Relaxed structures: Fm-3m Au(100) on Pca21 PtGeSe(010)

4 cells of Au(100) on 1 of PtGeSe(010), with [01-1] along [001]; the film is strained by +3.8% and +3.4% in the plane and −6.6% along its normal. The learned potential PET-MAD placed the film on the substrate, for up to three pairs of terminations. DFT then relaxed up to 6 Å on each side of the interface, with the rest of the substrate held and the rest of the film rigid, and the same atoms of each slab alone.

The interface (Au24Ge16Pt16Se16), relaxed in r2SCAN+rVV10:
72
Lattice="6.0099 0 0 0 6.0374 0 0 0 48" pbc="T T F"
Se 0.707 3.715 6.723
Se 3.711 5.343 6.725
Pt 2.983 3.028 7.602
Pt 5.991 6.031 7.6
Ge 2.283 0.704 8.137
Ge 5.288 2.317 8.136
Ge 2.249 3.743 9.781
Ge 5.253 5.313 9.778
Pt 6.002 3.059 10.434
Pt 2.996 5.999 10.435
Se 0.676 0.713 11.179
Se 3.685 2.306 11.181
Se 0.693 3.721 12.856
Se 3.698 5.335 12.856
Pt 0.022 0.053 13.608
Pt 3.027 2.965 13.608
Ge 2.297 0.715 14.309
Ge 5.302 2.304 14.309
Ge 2.297 3.734 15.834
Ge 5.302 5.322 15.834
Pt 0.022 3.072 16.535
Pt 3.027 5.984 16.535
Se 0.693 0.702 17.286
Se 3.698 2.316 17.286
Se 0.693 3.721 18.949
Se 3.698 5.335 18.949
Pt 0.022 0.053 19.701
Pt 3.027 2.965 19.701
Ge 2.297 0.715 20.402
Ge 5.302 2.304 20.402
Ge 2.297 3.734 21.926
Ge 5.302 5.322 21.926
Pt 0.022 3.072 22.627
Pt 3.027 5.984 22.627
Se 0.693 0.702 23.379
Se 3.698 2.316 23.379
Se 0.686 3.724 25.046
Se 3.69 5.33 25.044
Pt 6.008 0.042 25.8
Pt 3.004 2.974 25.801
Ge 2.266 0.724 26.464
Ge 5.272 2.291 26.463
Ge 2.276 3.753 28.057
Ge 5.282 5.296 28.056
Pt 0.021 3.05 28.7
Pt 3.027 5.997 28.7
Se 0.74 0.718 29.398
Se 3.744 2.289 29.39
Au 0.28 3.066 31.547
Au 3.285 5.909 31.54
Au 3.165 3.084 31.688
Au 0.163 5.882 31.674
Au 1.727 1.45 33.528
Au 4.735 1.479 33.526
Au 1.742 4.5 33.589
Au 4.748 4.477 33.588
Au 0.232 2.964 35.498
Au 3.237 2.966 35.472
Au 0.232 6.005 35.477
Au 3.238 6.007 35.499
Au 1.734 1.466 37.418
Au 4.739 1.466 37.418
Au 1.734 4.485 37.418
Au 4.739 4.485 37.418
Au 0.232 2.972 39.363
Au 3.237 2.972 39.363
Au 0.232 5.991 39.363
Au 3.237 5.991 39.363
Au 1.738 1.465 41.264
Au 4.742 1.465 41.264
Au 1.738 4.483 41.264
Au 4.742 4.483 41.264

The strained slab of Fm-3m Au(100) alone (Au24), relaxed in r2SCAN+rVV10:
24
Lattice="6.0099 0 0 0 6.0374 0 0 0 23.04" pbc="T T F"
Au 0.222 2.975 6.705
Au 3.227 2.975 6.705
Au 0.222 5.994 6.705
Au 3.227 5.994 6.705
Au 1.722 1.464 8.602
Au 4.727 1.464 8.602
Au 1.722 4.483 8.602
Au 4.727 4.483 8.602
Au 0.219 2.975 10.552
Au 3.224 2.975 10.552
Au 0.219 5.993 10.552
Au 3.224 5.993 10.552
Au 1.721 1.466 12.489
Au 4.726 1.466 12.489
Au 1.721 4.484 12.489
Au 4.726 4.484 12.489
Au 0.219 2.971 14.435
Au 3.224 2.971 14.435
Au 0.219 5.99 14.435
Au 3.224 5.99 14.435
Au 1.724 1.464 16.335
Au 4.729 1.464 16.335
Au 1.724 4.482 16.335
Au 4.729 4.482 16.335
